Relaxed structures: Pnma GdAlO3(100) on I4/mmm SrO2(001)

2 cells of GdAlO3(100) on 6 of SrO2(001), with [010] along [100]; the film is strained by +1.6% and −4.6% in the plane and +1.8% along its normal. The learned potential PET-MAD placed the film on the substrate, for up to three pairs of terminations. DFT then relaxed up to 6 Å on each side of the interface, with the rest of the substrate held and the rest of the film rigid, and the same atoms of each slab alone.

The interface (28 Al, 28 Gd, 156 O and 36 Sr atoms), relaxed in r2SCAN+rVV10:
248
Lattice="7.0633 0 0 0 10.595 0 0 0 51.2" pbc="T T F"
O 3.528 3.525 6.602
O 7.059 3.525 6.602
O 3.528 7.056 6.602
O 7.059 7.056 6.602
O 3.528 10.588 6.602
O 7.059 10.588 6.602
Sr 1.762 1.759 7.401
Sr 5.294 1.759 7.401
Sr 1.762 5.291 7.401
Sr 5.294 5.291 7.401
Sr 1.762 8.822 7.401
Sr 5.294 8.822 7.401
O 3.528 3.525 8.11
O 7.06 3.525 8.11
O 3.528 7.057 8.11
O 7.06 7.057 8.11
O 3.528 10.588 8.11
O 7.06 10.588 8.11
O 1.756 1.771 9.954
O 5.288 1.771 9.954
O 1.756 5.303 9.954
O 5.288 5.303 9.954
O 1.756 8.835 9.954
O 5.288 8.835 9.954
Sr 3.527 0 10.705
Sr 7.059 0 10.705
Sr 3.527 3.532 10.705
Sr 7.059 3.532 10.705
Sr 3.527 7.064 10.705
Sr 7.059 7.064 10.705
O 1.766 1.766 11.445
O 5.298 1.766 11.445
O 1.766 5.298 11.445
O 5.298 5.298 11.445
O 1.766 8.829 11.445
O 5.298 8.829 11.445
O 0 0 13.268
O 3.532 0 13.268
O 0 3.532 13.268
O 3.532 3.532 13.268
O 0 7.063 13.268
O 3.532 7.063 13.268
Sr 1.766 1.766 14.017
Sr 5.298 1.766 14.017
Sr 1.766 5.298 14.017
Sr 5.298 5.298 14.017
Sr 1.766 8.829 14.017
Sr 5.298 8.829 14.017
O 0 0 14.766
O 3.532 0 14.766
O 0 3.532 14.766
O 3.532 3.532 14.766
O 0 7.063 14.766
O 3.532 7.063 14.766
O 1.766 1.766 16.588
O 5.298 1.766 16.588
O 1.766 5.298 16.588
O 5.298 5.298 16.588
O 1.766 8.829 16.588
O 5.298 8.829 16.588
Sr 0 0 17.337
Sr 3.532 0 17.337
Sr 0 3.532 17.337
Sr 3.532 3.532 17.337
Sr 0 7.063 17.337
Sr 3.532 7.063 17.337
O 1.766 1.766 18.086
O 5.298 1.766 18.086
O 1.766 5.298 18.086
O 5.298 5.298 18.086
O 1.766 8.829 18.086
O 5.298 8.829 18.086
O 0 0 19.908
O 3.532 0 19.908
O 0 3.532 19.908
O 3.532 3.532 19.908
O 0 7.063 19.908
O 3.532 7.063 19.908
Sr 1.766 1.783 20.62
Sr 5.298 5.289 20.577
Sr 5.298 8.806 20.558
Sr 5.298 1.785 20.674
Sr 1.767 5.301 20.744
Sr 1.767 8.808 20.673
O 3.567 3.594 21.399
O 7.031 3.594 21.399
O 3.602 7.05 21.411
O 6.995 7.05 21.411
O 3.596 10.514 21.381
O 7.003 10.513 21.381
O 1.767 1.761 23.027
O 5.298 1.785 23.136
O 1.767 8.76 23.147
O 1.767 5.274 23.32
Sr 0.023 0.042 23.807
Sr 3.509 0.042 23.806
O 5.298 5.257 23.827
O 5.298 8.722 23.819
Sr 0.057 3.42 24.067
Sr 3.476 3.42 24.067
Sr 0.119 7.058 24.205
Sr 3.414 7.058 24.205
O 1.766 1.648 24.513
O 5.298 1.775 24.63
O 1.766 8.987 24.621
O 1.767 5.219 24.823
O 5.298 9.498 25.097
O 5.298 4.971 25.294
O 0.173 2.693 26.607
O 3.359 2.693 26.607
O 0.154 7.758 26.599
O 3.379 7.758 26.598
O 1.766 0.508 27.237
Gd 5.298 3.623 27.16
Gd 5.298 8.784 27.234
O 5.298 1.239 27.533
O 1.766 5.8 27.502
Al 0.083 1.145 27.61
Al 3.45 1.145 27.609
O 5.298 6.516 27.727
Al 0.072 6.362 27.752
Al 3.461 6.362 27.751
Gd 1.766 8.896 27.75
Gd 1.766 3.623 27.854
O 3.788 10.043 28.598
O 6.808 10.043 28.598
O 3.816 4.736 28.723
O 6.78 4.736 28.724
O 0.293 2.043 29.188
O 3.241 2.043 29.187
O 0.298 7.372 29.236
O 3.235 7.373 29.234
Gd 5.298 0.847 29.93
Gd 5.298 6.2 30.057
O 1.766 3.993 30.217
O 1.766 9.345 30.152
Al 3.54 3.58 30.283
Al 7.056 3.58 30.285
O 5.299 8.52 30.342
Al 0.016 8.905 30.271
Al 3.517 8.905 30.269
O 5.298 3.141 30.385
Gd 1.768 0.985 30.6
Gd 1.768 6.245 30.591
O 3.83 5.1 31.442
O 6.77 5.102 31.444
O 3.827 10.414 31.409
O 6.773 10.416 31.411
O 3.242 7.764 31.845
O 0.298 2.458 31.857
O 3.233 2.46 31.852
O 0.288 7.762 31.85
Gd 5.294 3.633 32.724
Gd 5.294 8.93 32.724
O 1.777 0.491 32.881
O 1.777 5.789 32.881
Al 3.531 0.945 32.986
Al 7.063 0.945 32.986
Al 3.531 6.242 32.986
Al 7.063 6.242 32.986
O 5.285 1.398 33.09
O 5.285 6.696 33.09
Gd 1.768 3.555 33.244
Gd 1.768 8.853 33.244
O 3.855 4.698 34.128
O 6.761 4.723 34.123
O 3.855 9.996 34.128
O 6.761 10.02 34.123
O 0.323 2.05 34.529
O 3.229 2.075 34.531
O 0.323 7.347 34.529
O 3.229 7.372 34.531
Gd 5.3 0.904 35.413
Gd 5.3 6.202 35.413
O 1.753 4.046 35.567
O 1.753 9.344 35.567
Al 0 3.592 35.671
Al 3.531 3.593 35.671
Al 0 8.89 35.671
Al 3.531 8.891 35.671
O 5.31 3.139 35.775
O 5.31 8.437 35.775
Gd 1.762 0.986 35.932
Gd 1.762 6.283 35.932
O 3.834 5.111 36.813
O 6.739 5.138 36.813
O 3.834 10.408 36.813
O 6.739 10.435 36.813
O 0.301 2.465 37.219
O 3.207 2.488 37.215
O 0.301 7.762 37.219
O 3.207 7.786 37.215
Gd 5.294 3.633 38.097
Gd 5.294 8.93 38.097
O 1.777 0.491 38.254
O 1.777 5.789 38.254
Al 3.531 0.945 38.359
Al 7.063 0.945 38.359
Al 3.531 6.242 38.359
Al 7.063 6.242 38.359
O 5.285 1.398 38.463
O 5.285 6.696 38.463
Gd 1.768 3.555 38.618
Gd 1.768 8.853 38.618
O 3.839 4.689 39.461
O 6.755 4.691 39.456
O 3.839 9.987 39.461
O 6.755 9.989 39.456
O 0.307 2.057 39.909
O 3.216 2.06 39.91
O 0.307 7.355 39.909
O 3.216 7.357 39.91
Gd 5.295 0.922 40.718
Gd 5.295 6.219 40.718
Al 3.542 3.593 41.045
Al 7.049 3.592 41.044
O 1.763 4.034 40.965
Al 3.542 8.89 41.045
Al 7.049 8.889 41.044
O 1.763 9.332 40.965
O 5.296 3.138 41.151
O 5.296 8.435 41.151
Gd 1.763 1.048 41.351
Gd 1.763 6.346 41.351
O 3.824 5.166 42.08
O 6.767 5.165 42.079
O 3.824 10.463 42.08
O 6.767 10.462 42.079
O 0.273 2.446 42.631
O 3.255 2.446 42.632
O 0.273 7.744 42.631
O 3.255 7.744 42.632
Gd 5.295 3.539 43.521
Gd 5.295 8.836 43.521
O 1.763 0.715 43.746
Al 3.624 0.759 43.665
Al 6.966 0.761 43.665
O 1.763 6.012 43.746
Al 3.624 6.057 43.665
Al 6.966 6.058 43.665
Gd 1.763 3.709 43.928
Gd 1.763 9.006 43.928
O 5.295 1.385 44.014
O 5.295 6.682 44.014
O 3.665 4.499 44.628
O 6.926 4.5 44.628
O 3.665 9.797 44.628
O 6.926 9.798 44.628

The strained slab of Pnma GdAlO3(100) alone (28 Al, 28 Gd and 84 O atoms), relaxed in r2SCAN+rVV10:
140
Lattice="7.0633 0 0 0 10.595 0 0 0 32" pbc="T T F"
O 0.123 2.667 6.997
O 3.408 2.668 6.996
O 0.123 7.965 6.997
O 3.408 7.965 6.996
O 1.766 0.524 7.634
O 1.766 5.822 7.634
Gd 5.297 3.496 7.733
Gd 5.297 8.792 7.735
O 5.297 1.117 7.867
O 5.297 6.413 7.866
Al 0.09 1.129 7.969
Al 3.441 1.129 7.968
Al 0.091 6.426 7.969
Al 3.441 6.426 7.968
Gd 1.765 3.634 8.12
Gd 1.766 8.932 8.119
O 3.77 4.775 9.049
O 6.824 4.775 9.049
O 3.77 10.073 9.049
O 6.824 10.073 9.049
O 0.274 2.055 9.538
O 3.258 2.056 9.537
O 0.274 7.353 9.538
O 3.258 7.353 9.536
Gd 5.297 0.848 10.32
Gd 5.297 6.145 10.32
O 1.766 3.999 10.544
O 1.766 9.296 10.543
O 5.298 3.186 10.643
Al 0.014 3.589 10.62
Al 3.518 3.589 10.619
O 5.298 8.483 10.642
Al 0.014 8.886 10.62
Al 3.518 8.886 10.619
Gd 1.767 0.953 10.908
Gd 1.767 6.251 10.908
O 3.834 5.095 11.769
O 6.764 5.098 11.771
O 3.834 10.393 11.769
O 6.764 10.395 11.771
O 0.285 2.451 12.181
O 3.244 2.453 12.176
O 0.285 7.748 12.181
O 3.244 7.75 12.176
Gd 5.294 3.625 13.052
Gd 5.294 8.923 13.052
O 1.777 0.484 13.21
O 1.777 5.781 13.21
Al 3.53 0.937 13.315
Al 7.062 0.937 13.314
Al 3.53 6.234 13.315
Al 7.062 6.234 13.314
O 5.284 1.391 13.418
O 5.284 6.688 13.418
Gd 1.768 3.547 13.573
Gd 1.768 8.845 13.573
O 3.854 4.69 14.457
O 6.761 4.715 14.452
O 3.854 9.988 14.457
O 6.761 10.012 14.452
O 0.323 2.042 14.857
O 3.228 2.067 14.86
O 0.323 7.339 14.857
O 3.228 7.364 14.86
Gd 5.299 0.896 15.741
Gd 5.299 6.194 15.741
O 1.753 4.039 15.896
O 1.753 9.336 15.896
Al 3.531 3.585 16
Al 7.063 3.584 16
Al 3.531 8.883 16
Al 7.063 8.882 16
O 5.309 3.132 16.103
O 5.309 8.429 16.103
Gd 1.762 0.978 16.261
Gd 1.762 6.275 16.261
O 3.833 5.103 17.142
O 6.738 5.13 17.142
O 3.833 10.4 17.142
O 6.738 10.428 17.142
O 0.3 2.457 17.548
O 3.206 2.481 17.544
O 0.3 7.754 17.548
O 3.206 7.778 17.544
Gd 5.294 3.625 18.425
Gd 5.294 8.923 18.425
O 1.777 0.484 18.583
O 1.777 5.781 18.583
Al 3.53 0.937 18.688
Al 7.062 0.937 18.687
Al 3.53 6.234 18.688
Al 7.062 6.234 18.687
O 5.284 1.391 18.791
O 5.284 6.688 18.791
Gd 1.768 3.547 18.946
Gd 1.768 8.845 18.946
O 3.838 4.681 19.79
O 6.754 4.684 19.784
O 3.838 9.979 19.79
O 6.754 9.981 19.784
O 0.306 2.05 20.237
O 3.216 2.052 20.239
O 0.306 7.347 20.237
O 3.216 7.35 20.239
Gd 5.294 0.914 21.047
Gd 5.294 6.212 21.047
O 1.762 4.027 21.293
O 1.762 9.324 21.293
Al 3.542 3.585 21.374
Al 7.048 3.584 21.372
Al 3.542 8.882 21.374
Al 7.048 8.882 21.372
O 5.295 3.13 21.479
O 5.295 8.428 21.479
Gd 1.763 1.04 21.68
Gd 1.763 6.338 21.68
O 3.823 5.158 22.409
O 6.766 5.157 22.408
O 3.823 10.455 22.409
O 6.766 10.454 22.408
O 0.272 2.439 22.959
O 3.254 2.438 22.96
O 0.272 7.736 22.959
O 3.254 7.736 22.96
Gd 5.295 3.531 23.849
Gd 5.295 8.828 23.849
Al 3.624 0.752 23.994
Al 6.966 0.753 23.993
Al 3.624 6.049 23.994
Al 6.966 6.051 23.993
O 1.762 0.707 24.075
O 1.762 6.004 24.075
O 5.295 1.377 24.343
Gd 1.763 3.701 24.256
O 5.295 6.674 24.343
Gd 1.763 8.998 24.256
O 3.665 4.491 24.956
O 6.925 4.493 24.956
O 3.665 9.789 24.956
O 6.925 9.79 24.956
